Relaxed crystal structures

La2Ga4O9 (Pbam), relaxed in r2SCANh:
{"group": "Pbam", "cell": {"a": 7.728, "b": 8.673, "c": 5.861}, "sites": [["La", "4g", 0.1522, 0.318, 0], ["Ga", "4e", 0, 0, 0.256], ["Ga", "4h", 0.1403, 0.6655, 0.5], ["O", "2d", 0, 0.5, 0.5], ["O", "4g", 0.1613, 0.0491, 0], ["O", "4h", 0.1451, 0.0742, 0.5], ["O", "8i", 0.1018, 0.7798, 0.2405]]}

La8AgGa15O36 (P2), relaxed in r2SCANh:
{"group": "P112", "cell": {"a": 7.707, "b": 8.735, "c": 11.727, "gamma": 90.48}, "sites": [["La", "2e", 0.1532, 0.3191, 0.0025], ["La", "2e", 0.151, 0.3289, 0.5052], ["La", "2e", 0.6536, 0.1816, 0.005], ["La", "2e", 0.6556, 0.1885, 0.5024], ["Ga", "1a", 0, 0, 0.1266], ["Ag", "1a", 0, 0, 0.3765], ["Ga", "1a", 0, 0, 0.6329], ["Ga", "1a", 0, 0, 0.8731], ["Ga", "1d", 0.5, 0.5, 0.125], ["Ga", "1d", 0.5, 0.5, 0.3694], ["Ga", "1d", 0.5, 0.5, 0.6283], ["Ga", "1d", 0.5, 0.5, 0.8709], ["Ga", "2e", 0.1301, 0.643, 0.236], ["Ga", "2e", 0.1339, 0.6565, 0.7426], ["Ga", "2e", 0.6282, 0.8405, 0.2422], ["Ga", "2e", 0.6296, 0.8434, 0.741], ["O", "1c", 0, 0.5, 0.1543], ["O", "1c", 0, 0.5, 0.6796], ["O", "1b", 0.5, 0, 0.1823], ["O", "1b", 0.5, 0, 0.6785], ["O", "2e", 0.1604, 0.0466, 0.998], ["O", "2e", 0.1627, 0.0496, 0.5033], ["O", "2e", 0.6602, 0.4536, 0.9959], ["O", "2e", 0.6561, 0.4544, 0.4984], ["O", "2e", 0.1562, 0.064, 0.249], ["O", "2e", 0.1537, 0.0651, 0.7531], ["O", "2e", 0.6534, 0.4427, 0.2469], ["O", "2e", 0.6558, 0.4414, 0.7511], ["O", "2e", 0.1002, 0.7897, 0.1235], ["O", "2e", 0.08, 0.6997, 0.3799], ["O", "2e", 0.1007, 0.7886, 0.6217], ["O", "2e", 0.0896, 0.7601, 0.8758], ["O", "2e", 0.5979, 0.7145, 0.1183], ["O", "2e", 0.5852, 0.7368, 0.3746], ["O", "2e", 0.5927, 0.7138, 0.6196], ["O", "2e", 0.5845, 0.7406, 0.8747]]}

TlLa8Ga15O36 (Pm), relaxed in r2SCANh:
{"group": "P11m", "cell": {"a": 7.613, "b": 9.199, "c": 11.499, "gamma": 90.14}, "sites": [["La", "2c", 0.152, 0.318, 0.2928], ["La", "2c", 0.8183, 0.7149, 0.2101], ["La", "2c", 0.6427, 0.1924, 0.2133], ["La", "2c", 0.3148, 0.8161, 0.2919], ["Ga", "2c", 0.0037, 0.0195, 0.1256], ["Ga", "2c", -0.0421, 0.0345, 0.3763], ["Ga", "2c", 0.4766, 0.4766, 0.127], ["Ga", "2c", 0.5173, 0.5289, 0.3745], ["Tl", "1a", 0.1661, 0.6989, 0], ["Ga", "1a", 0.877, 0.3605, 0], ["Ga", "1a", 0.6013, 0.9006, 0], ["Ga", "1a", 0.3359, 0.1878, 0], ["Ga", "1b", 0.1039, 0.6213, 0.5], ["Ga", "1b", 0.8331, 0.3321, 0.5], ["Ga", "1b", 0.6396, 0.8312, 0.5], ["Ga", "1b", 0.3678, 0.1303, 0.5], ["O", "1a", 0.9353, 0.5559, 0], ["O", "1a", 0.5476, 0.0944, 0], ["O", "1b", 0.0482, 0.4258, 0.5], ["O", "1b", 0.4313, -0.0639, 0.5], ["O", "2c", 0.146, 0.0545, 0.2659], ["O", "2c", 0.8204, 0.976, 0.2452], ["O", "2c", 0.6591, 0.4671, 0.239], ["O", "2c", 0.3363, 0.5457, 0.2575], ["O", "1a", 0.1605, 0.0561, 0], ["O", "1a", 0.8491, 0.9368, 0], ["O", "1a", 0.633, 0.3901, 0], ["O", "1a", 0.39, 0.5738, 0], ["O", "1b", 0.1208, 0.0972, 0.5], ["O", "1b", 0.8334, 0.9478, 0.5], ["O", "1b", 0.6465, 0.4532, 0.5], ["O", "1b", 0.3526, 0.5894, 0.5], ["O", "2c", 0.0962, 0.8163, 0.1467], ["O", "2c", 0.9321, 0.2428, 0.1275], ["O", "2c", 0.5396, 0.8126, 0.1366], ["O", "2c", 0.3519, 0.2972, 0.1324], ["O", "2c", 0.0457, 0.7146, 0.366], ["O", "2c", 0.8543, 0.2245, 0.3681], ["O", "2c", 0.6138, 0.7221, 0.3683], ["O", "2c", 0.4236, 0.2331, 0.3686]]}

La2Ga4O9 (Pnma), relaxed in r2SCANh:
{"group": "Pnma", "cell": {"a": 8.687, "b": 11.651, "c": 7.649}, "sites": [["La", "8d", 0.1864, 0.0339, 0.1557], ["Ga", "4c", 0.1831, 0.25, 0.8538], ["Ga", "4c", 0.3599, 0.25, 0.3751], ["Ga", "8d", 0.0014, 0.1268, 0.5182], ["O", "4c", 0.0573, 0.25, 0.6646], ["O", "4c", 0.0605, 0.25, 0.0517], ["O", "4c", 0.4141, 0.25, 0.1359], ["O", "8d", 0.0448, 0.5103, 0.662], ["O", "8d", 0.2105, 0.6159, 0.3746], ["O", "8d", 0.2417, 0.1233, 0.4316]]}

La8Ga15SbO36 (Cm), relaxed in r2SCANh:
{"group": "Cm", "cell": {"a": 15.565, "b": 11.702, "c": 11.778, "beta": 132.48}, "sites": [["La", "4b", 0.2649, 0.2682, 0.682], ["La", "4b", 0.7421, 0.263, 0.3123], ["La", "4b", 0.0875, 0.2369, 0.8173], ["La", "4b", 0.9253, 0.2279, 0.1832], ["Ga", "4b", 0.005, 0.1201, -0.0032], ["Ga", "4b", 0.0012, 0.3748, 0.0047], ["Ga", "4b", 0.0048, 0.1226, 0.5002], ["Ga", "4b", -0.0032, 0.3798, 0.4822], ["Sb", "2a", 0.4401, 0, 0.6958], ["Ga", "2a", 0.6029, 0, 0.3304], ["Ga", "2a", 0.1186, 0, 0.3585], ["Ga", "2a", 0.9081, 0, 0.6619], ["Ga", "2a", 0.2383, 0, 0.8263], ["Ga", "2a", 0.764, 0, 0.167], ["Ga", "2a", 0.2632, 0, 0.142], ["Ga", "2a", 0.7415, 0, 0.8465], ["O", "2a", 0.2706, 0, 0.5355], ["O", "2a", 0.7535, 0, 0.5113], ["O", "2a", 0.2017, 0, 0.9446], ["O", "2a", 0.7905, 0, 0.0373], ["O", "2a", 0.4196, 0, 0.4924], ["O", "2a", 0.5459, 0, 0.4264], ["O", "2a", 0.04, 0, 0.4246], ["O", "2a", 0.9712, 0, 0.5756], ["O", "2a", 0.3967, 0, 0.9505], ["O", "2a", 0.6068, 0, 0.0558], ["O", "2a", 0.1176, 0, 0.0837], ["O", "2a", 0.891, 0, 0.9169], ["O", "4b", 0.4268, 0.1397, 0.7836], ["O", "4b", 0.5704, 0.1331, 0.2231], ["O", "4b", 0.0783, 0.1256, 0.2384], ["O", "4b", 0.9468, 0.1268, 0.7798], ["O", "4b", 0.1661, 0.1325, 0.7143], ["O", "4b", 0.8423, 0.1281, 0.2855], ["O", "4b", 0.3405, 0.1342, 0.2448], ["O", "4b", 0.6558, 0.1247, 0.7242], ["O", "4b", 0.1067, 0.2481, 0.0451], ["O", "4b", 0.8993, 0.2403, 0.9569], ["O", "4b", 0.5589, 0.2489, 0.451], ["O", "4b", 0.4474, 0.246, 0.5463]]}

La8BiGa15O36 (Cm), relaxed in r2SCANh:
{"group": "Cm", "cell": {"a": 15.317, "b": 11.636, "c": 12.035, "beta": 131.9}, "sites": [["La", "4b", 0.2649, 0.2933, 0.682], ["La", "4b", 0.7481, 0.2386, 0.3105], ["La", "4b", 0.0639, 0.2108, 0.7681], ["La", "4b", 0.9105, 0.223, 0.1403], ["Ga", "4b", 0.0219, 0.1218, 0.0115], ["Ga", "4b", 0.0045, 0.3702, -0.0339], ["Ga", "4b", 0.0211, 0.1261, 0.4758], ["Ga", "4b", -0.0082, 0.3789, 0.4217], ["Bi", "2a", 0.4519, 0, 0.6705], ["Ga", "2a", 0.5879, 0, 0.2593], ["Ga", "2a", 0.1285, 0, 0.333], ["Ga", "2a", 0.859, 0, 0.5335], ["Ga", "2a", 0.2435, 0, 0.7945], ["Ga", "2a", 0.7763, 0, 0.1666], ["Ga", "2a", 0.2622, 0, 0.1055], ["Ga", "2a", 0.7619, 0, 0.8831], ["O", "2a", 0.2861, 0, 0.4568], ["O", "2a", 0.7401, 0, 0.332], ["O", "2a", 0.2091, 0, 0.9163], ["O", "2a", 0.8472, 0, 0.0835], ["O", "2a", 0.5035, 0, 0.5291], ["O", "2a", 0.5763, 0, 0.4007], ["O", "2a", 0.0655, 0, 0.4173], ["O", "2a", 0.9884, 0, 0.5539], ["O", "2a", 0.4007, 0, 0.9062], ["O", "2a", 0.6141, 0, 0.0191], ["O", "2a", 0.111, 0, 0.032], ["O", "2a", 0.891, 0, 0.8859], ["O", "4b", 0.4295, 0.1581, 0.7556], ["O", "4b", 0.5489, 0.1381, 0.1662], ["O", "4b", 0.0808, 0.1249, 0.209], ["O", "4b", 0.8597, 0.1366, 0.6045], ["O", "4b", 0.1728, 0.1337, 0.6869], ["O", "4b", 0.8563, 0.1324, 0.2732], ["O", "4b", 0.3457, 0.1267, 0.223], ["O", "4b", 0.6897, 0.1403, 0.815], ["O", "4b", 0.1153, 0.2407, 0.0242], ["O", "4b", 0.9066, 0.2355, 0.9361], ["O", "4b", 0.5715, 0.2469, 0.4199], ["O", "4b", 0.4606, 0.2357, 0.5131]]}

La8Ga15SbO36 (Cm), relaxed in HSE06:
{"group": "Cm", "cell": {"a": 15.535, "b": 11.729, "c": 8.872, "beta": 91.89}, "sites": [["La", "4b", 0.076, 0.2675, 0.318], ["La", "4b", 0.409, 0.2356, 0.7005], ["La", "4b", 0.3194, 0.2576, 0.1937], ["La", "4b", 0.1583, 0.273, 0.811], ["Ga", "4b", -0.0087, 0.1247, 0.0148], ["Ga", "4b", -0.0209, 0.3797, 0.024], ["Ga", "4b", 0.2422, 0.1227, 0.4977], ["Ga", "4b", 0.2537, 0.3791, 0.5083], ["Sb", "2a", 0.08, 0, 0.7035], ["Ga", "2a", 0.9374, 0, 0.3579], ["Ga", "2a", 0.5674, 0, 0.6235], ["Ga", "2a", 0.4207, 0, 0.3387], ["Ga", "2a", 0.3003, 0, 0.8479], ["Ga", "2a", 0.1766, 0, 0.1709], ["Ga", "2a", 0.8136, 0, 0.8421], ["Ga", "2a", 0.6715, 0, 0.1474], ["O", "2a", 0.991, 0, 0.5453], ["O", "2a", 0.526, 0, 0.4316], ["O", "2a", 0.2613, 0, 0.0355], ["O", "2a", 0.7178, 0, 0.9597], ["O", "2a", 0.165, 0, 0.513], ["O", "2a", 0.8246, 0, 0.428], ["O", "2a", 0.6813, 0, 0.5697], ["O", "2a", 0.3289, 0, 0.4615], ["O", "2a", 0.0705, 0, 0.066], ["O", "2a", 0.9102, 0, 0.9681], ["O", "2a", 0.557, 0, 0.0812], ["O", "2a", 0.4202, 0, 0.9099], ["O", "4b", 0.0239, 0.1399, 0.7965], ["O", "4b", 0.956, 0.1303, 0.2429], ["O", "4b", 0.5412, 0.1293, 0.7257], ["O", "4b", 0.4339, 0.1287, 0.224], ["O", "4b", 0.2766, 0.1286, 0.7323], ["O", "4b", 0.1981, 0.1359, 0.2747], ["O", "4b", 0.7963, 0.129, 0.7263], ["O", "4b", 0.6991, 0.1254, 0.2631], ["O", "4b", 0.0677, 0.2615, 0.0471], ["O", "4b", 0.4041, 0.2481, 0.9676], ["O", "4b", 0.3267, 0.2488, 0.4613], ["O", "4b", 0.1668, 0.255, 0.543]]}

La8Ga16O35S (Cm), relaxed in r2SCANh:
{"group": "Cm", "cell": {"a": 15.508, "b": 11.733, "c": 11.605, "beta": 131.19}, "sites": [["La", "4b", 0.2649, 0.2452, 0.684], ["La", "4b", 0.7332, 0.2537, 0.3177], ["La", "4b", 0.0848, 0.2362, 0.8203], ["La", "4b", 0.9137, 0.2537, 0.1808], ["Ga", "4b", -0.0042, 0.1222, 0.9965], ["Ga", "4b", 0.0041, 0.3774, 0.0046], ["Ga", "4b", 0.9936, 0.1229, 0.4948], ["Ga", "4b", 0.003, 0.377, 0.5038], ["Ga", "2a", 0.4321, 0, 0.6953], ["Ga", "2a", 0.5969, 0, 0.3336], ["Ga", "2a", 0.0717, 0, 0.3088], ["Ga", "2a", 0.8974, 0, 0.6613], ["Ga", "2a", 0.2399, 0, 0.8327], ["Ga", "2a", 0.7635, 0, 0.1694], ["Ga", "2a", 0.2584, 0, 0.1612], ["Ga", "2a", 0.7367, 0, 0.8369], ["S", "2a", 0.2434, 0, 0.5412], ["O", "2a", 0.749, 0, 0.4912], ["O", "2a", 0.24, 0, 0.9896], ["O", "2a", 0.7619, 0, 0.0127], ["O", "2a", 0.4642, 0, 0.571], ["O", "2a", 0.5376, 0, 0.4286], ["O", "2a", 0.0106, 0, 0.4006], ["O", "2a", 0.966, 0, 0.5785], ["O", "2a", 0.3929, 0, 0.9289], ["O", "2a", 0.6124, 0, 0.081], ["O", "2a", 0.1067, 0, 0.0727], ["O", "2a", 0.8875, 0, 0.9217], ["O", "4b", 0.4613, 0.1308, 0.7996], ["O", "4b", 0.5579, 0.1307, 0.2205], ["O", "4b", 0.0489, 0.1306, 0.2095], ["O", "4b", 0.9356, 0.1295, 0.776], ["O", "4b", 0.1596, 0.1276, 0.7172], ["O", "4b", 0.8328, 0.133, 0.2793], ["O", "4b", 0.3374, 0.1277, 0.2779], ["O", "4b", 0.6607, 0.1307, 0.7233], ["O", "4b", 0.1053, 0.2449, 0.0523], ["O", "4b", 0.8935, 0.2532, 0.9493], ["O", "4b", 0.5536, 0.251, 0.4494], ["O", "4b", 0.4438, 0.2493, 0.5505]]}

La8Ga16O35Te (Cm), relaxed in r2SCANh:
{"group": "Cm", "cell": {"a": 15.685, "b": 11.633, "c": 11.714, "beta": 128.69}, "sites": [["La", "4b", 0.2649, 0.259, 0.685], ["La", "4b", 0.7168, 0.2717, 0.292], ["La", "4b", 0.0793, 0.2332, 0.7869], ["La", "4b", 0.9271, 0.2999, 0.1591], ["Ga", "4b", 0.9984, 0.1258, 0.9776], ["Ga", "4b", 0.0122, 0.3772, -0.0342], ["Ga", "4b", 0.9609, 0.1264, 0.4441], ["Ga", "4b", -0.0268, 0.3757, 0.4534], ["Ga", "2a", 0.4247, 0, 0.6615], ["Ga", "2a", 0.6224, 0, 0.3548], ["Ga", "2a", -0.0189, 0, 0.2013], ["Ga", "2a", 0.8979, 0, 0.653], ["Ga", "2a", 0.2703, 0, 0.8496], ["Ga", "2a", 0.7635, 0, 0.1626], ["Ga", "2a", 0.2557, 0, 0.1417], ["Ga", "2a", 0.7611, 0, 0.8671], ["Te", "2a", 0.2237, 0, 0.4865], ["O", "2a", 0.7495, 0, 0.5386], ["O", "2a", 0.3014, 0, 1.0322], ["O", "2a", 0.8226, 0, 0.0659], ["O", "2a", 0.482, 0, 0.5623], ["O", "2a", 0.5147, 0, 0.3758], ["O", "2a", 0.9938, 0, 0.3708], ["O", "2a", 0.9613, 0, 0.5599], ["O", "2a", 0.4187, 0, 0.9398], ["O", "2a", 0.6154, 0, 0.0354], ["O", "2a", 0.1091, 0, 0.0477], ["O", "2a", 0.8999, 0, 0.9206], ["O", "4b", 0.4639, 0.1285, 0.773], ["O", "4b", 0.5914, 0.1272, 0.2419], ["O", "4b", 0.0277, 0.1338, 0.1733], ["O", "4b", 0.9386, 0.1292, 0.7668], ["O", "4b", 0.1937, 0.1291, 0.7531], ["O", "4b", 0.8151, 0.1318, 0.27], ["O", "4b", 0.331, 0.1256, 0.2601], ["O", "4b", 0.6914, 0.1328, 0.7726], ["O", "4b", 0.108, 0.2435, 0.0295], ["O", "4b", 0.9089, 0.264, 0.9389], ["O", "4b", 0.5405, 0.2483, 0.4301], ["O", "4b", 0.4327, 0.2469, 0.5272]]}

La8Ga16O35Se (C2/m), relaxed in r2SCANh:
{"group": "C2/m", "cell": {"a": 15.526, "b": 11.74, "c": 11.585, "beta": 130.9}, "sites": [["La", "8j", 0.0167, 0.2426, 0.183], ["La", "8j", 0.8367, 0.2364, 0.3203], ["Ga", "8j", 0.7439, 0.1228, 0.494], ["Ga", "8j", 0.7422, 0.1234, 0.9923], ["Ga", "4i", 0.194, 0, 0.2075], ["Ga", "4i", 0.3509, 0, 0.8365], ["Ga", "4i", 0.9928, 0, 0.3363], ["Ga", "4i", 0.5134, 0, 0.667], ["Se", "2a", 0, 0, 0], ["O", "2b", 0, 0.5, 0], ["O", "2c", 0, 0, 0.5], ["O", "2d", 0, 0.5, 0.5], ["O", "4i", 0.2333, 0, 0.0908], ["O", "4i", 0.2844, 0, 0.9224], ["O", "4i", 0.1445, 0, 0.4283], ["O", "4i", 0.3631, 0, 0.5807], ["O", "8j", 0.2129, 0.1317, 0.3012], ["O", "8j", 0.3119, 0.1302, 0.7227], ["O", "8j", 0.9124, 0.1265, 0.2191], ["O", "8j", 0.5842, 0.1329, 0.7777], ["O", "8j", 0.8562, 0.2437, 0.5527], ["O", "8j", 0.3038, 0.251, 0.948]]}

La8ZnGa16O35 (C2/m), relaxed in HSE06:
{"group": "C2/m", "cell": {"a": 15.211, "b": 11.81, "c": 11.678, "beta": 129.39}, "sites": [["La", "8j", 0.0199, 0.2503, 0.192], ["La", "8j", 0.835, 0.2353, 0.3155], ["Ga", "8j", 0.7414, 0.1231, 0.4924], ["Ga", "8j", 0.7469, 0.1226, 0.9907], ["Ga", "4i", 0.1788, 0, 0.2127], ["Ga", "4i", 0.3514, 0, 0.8403], ["Ga", "4i", 0.9964, 0, 0.3403], ["Ga", "4i", 0.5171, 0, 0.6662], ["Zn", "2a", 0, 0, 0], ["O", "2b", 0, 0.5, 0], ["O", "2c", 0, 0, 0.5], ["O", "2d", 0, 0.5, 0.5], ["O", "4i", 0.2102, 0, 0.0754], ["O", "4i", 0.2832, 0, 0.9273], ["O", "4i", 0.1501, 0, 0.4355], ["O", "4i", 0.3681, 0, 0.5906], ["O", "8j", 0.2231, 0.1329, 0.314], ["O", "8j", 0.313, 0.129, 0.7264], ["O", "8j", 0.9186, 0.1264, 0.2243], ["O", "8j", 0.5911, 0.13, 0.7792], ["O", "8j", 0.858, 0.2431, 0.5524], ["O", "8j", 0.3084, 0.2486, 0.9529]]}

La8Ga15AsO36 (Cm), relaxed in HSE06:
{"group": "Cm", "cell": {"a": 15.736, "b": 11.503, "c": 12.04, "beta": 132.63}, "sites": [["La", "4b", 0.2669, 0.2392, 0.682], ["La", "4b", 0.762, 0.3053, 0.3058], ["La", "4b", 0.0954, 0.2295, 0.8335], ["La", "4b", 0.9432, 0.216, 0.2034], ["Ga", "4b", -0.0056, 0.1224, 0.9748], ["Ga", "4b", 0.0061, 0.3754, 0.0288], ["Ga", "4b", -0.0035, 0.1262, 0.5044], ["Ga", "4b", 1.0281, 0.3837, 0.5352], ["As", "2a", 0.4237, 0, 0.7061], ["Ga", "2a", 0.6005, 0, 0.3412], ["Ga", "2a", 0.1431, 0, 0.4166], ["Ga", "2a", 0.8948, 0, 0.6473], ["Ga", "2a", 0.2329, 0, 0.8235], ["Ga", "2a", 0.7666, 0, 0.1878], ["Ga", "2a", 0.2476, 0, 0.0967], ["Ga", "2a", 0.751, 0, 0.8723], ["O", "2a", 0.2759, 0, 0.6212], ["O", "2a", 0.7544, 0, 0.4684], ["O", "2a", 0.1585, 0, 0.8943], ["O", "2a", 0.7905, 0, 0.0544], ["O", "2a", 0.4058, 0, 0.442], ["O", "2a", 0.5911, 0, 0.4907], ["O", "2a", 0.033, 0, 0.4286], ["O", "2a", 0.9741, 0, 0.5854], ["O", "2a", 0.3898, 0, 0.9444], ["O", "2a", 0.6128, 0, 0.0877], ["O", "2a", 0.1185, 0, 0.0881], ["O", "2a", 0.9024, 0, 0.9513], ["O", "4b", 0.4569, 0.1262, 0.8122], ["O", "4b", 0.5466, 0.1305, 0.2202], ["O", "4b", 0.1363, 0.1357, 0.3357], ["O", "4b", 0.9323, 0.1271, 0.7709], ["O", "4b", 0.1639, 0.1354, 0.7166], ["O", "4b", 0.8436, 0.1344, 0.2969], ["O", "4b", 0.309, 0.1452, 0.1551], ["O", "4b", 0.6623, 0.1251, 0.7495], ["O", "4b", 0.1016, 0.2455, 0.0534], ["O", "4b", 0.8962, 0.2399, 0.9541], ["O", "4b", 0.5568, 0.2432, 0.4644], ["O", "4b", 0.4519, 0.239, 0.5622]]}

La8Ga16O35Se (C2), relaxed in r2SCANh:
{"group": "C2", "cell": {"a": 15.562, "b": 11.682, "c": 11.622, "beta": 130.31}, "sites": [["La", "4c", 0.0201, 0.246, 0.183], ["La", "4c", 0.0133, 0.7639, 0.1911], ["La", "4c", 0.8231, 0.2129, 0.3141], ["La", "4c", 0.8392, 0.7482, 0.3227], ["Ga", "4c", 0.7464, 0.1173, 0.5083], ["Ga", "4c", 0.7433, 0.8712, 0.4911], ["Ga", "4c", 0.7491, 0.1235, 0.9967], ["Ga", "4c", 0.7168, 0.8754, 0.9611], ["Ga", "4c", 0.1889, 0.99, 0.2022], ["Ga", "4c", 0.3623, 0.9816, 0.8523], ["Ga", "4c", 0.9998, 0.0134, 0.3552], ["Ga", "4c", 0.5099, 0.0095, 0.6568], ["Se", "2a", 0, 0.9663, 0], ["O", "2a", 0, 0.4105, 0], ["O", "2b", 0, 0.0844, 0.5], ["O", "2b", 0, 0.5693, 0.5], ["O", "4c", 0.2347, -0.0014, 0.0942], ["O", "4c", 0.2914, -0.0043, 0.9326], ["O", "4c", 0.1507, -0.0014, 0.4492], ["O", "4c", 0.3612, -0.0036, 0.5697], ["O", "4c", 0.2134, 0.8627, 0.307], ["O", "4c", 0.1974, 0.1237, 0.2863], ["O", "4c", 0.306, 0.865, 0.7132], ["O", "4c", 0.3481, 0.1229, 0.7729], ["O", "4c", 0.9085, 0.1209, 0.2049], ["O", "4c", 0.9422, 0.8707, 0.2943], ["O", "4c", 0.5887, 0.131, 0.789], ["O", "4c", 0.5747, 0.8696, 0.7534], ["O", "4c", 0.8537, 0.2355, 0.5498], ["O", "4c", 0.851, 0.7449, 0.5468], ["O", "4c", 0.2988, 0.2569, 0.9519], ["O", "4c", 0.3113, 0.7508, 0.9532]]}

La8Ga16O35Se (Cm), relaxed in r2SCANh:
{"group": "Cm", "cell": {"a": 15.599, "b": 11.628, "c": 11.676, "beta": 129.17}, "sites": [["La", "4b", 0.2649, 0.255, 0.685], ["La", "4b", 0.7205, 0.2722, 0.3007], ["La", "4b", 0.0812, 0.2378, 0.7944], ["La", "4b", 0.9263, 0.2949, 0.1639], ["Ga", "4b", 0.9997, 0.1258, 0.9822], ["Ga", "4b", 0.0115, 0.3774, 0.9719], ["Ga", "4b", 0.9669, 0.1257, 0.4538], ["Ga", "4b", 0.9784, 0.3765, 0.463], ["Ga", "2a", 0.4171, 0, 0.6604], ["Ga", "2a", 0.6215, 0, 0.3546], ["Ga", "2a", 0.9889, 0, 0.214], ["Ga", "2a", 0.9006, 0, 0.6587], ["Ga", "2a", 0.2669, 0, 0.8512], ["Ga", "2a", 0.7661, 0, 0.1671], ["Ga", "2a", 0.2582, 0, 0.1486], ["Ga", "2a", 0.7623, 0, 0.8696], ["Se", "2a", 0.2298, 0, 0.4784], ["O", "2a", 0.7508, 0, 0.5391], ["O", "2a", 0.3002, 0, 0.035], ["O", "2a", 0.8266, 0, 0.0716], ["O", "2a", 0.4822, 0, 0.5701], ["O", "2a", 0.5191, 0, 0.3862], ["O", "2a", 1.0026, 0, 0.3837], ["O", "2a", 0.9632, 0, 0.5651], ["O", "2a", 0.4167, 0, 0.9419], ["O", "2a", 0.6157, 0, 0.0354], ["O", "2a", 0.1107, 0, 0.0538], ["O", "2a", 0.9012, 0, 0.9232], ["O", "4b", 0.4547, 0.1294, 0.772], ["O", "4b", 0.5894, 0.1271, 0.2404], ["O", "4b", 0.0322, 0.1337, 0.1814], ["O", "4b", 0.9405, 0.13, 0.7713], ["O", "4b", 0.1892, 0.1284, 0.75], ["O", "4b", 0.8196, 0.1327, 0.2744], ["O", "4b", 0.3339, 0.126, 0.2669], ["O", "4b", 0.6915, 0.1327, 0.7732], ["O", "4b", 0.1095, 0.2449, 0.0349], ["O", "4b", 0.9079, 0.2627, 0.9436], ["O", "4b", 0.5462, 0.2479, 0.4389], ["O", "4b", 0.4356, 0.2468, 0.5333]]}
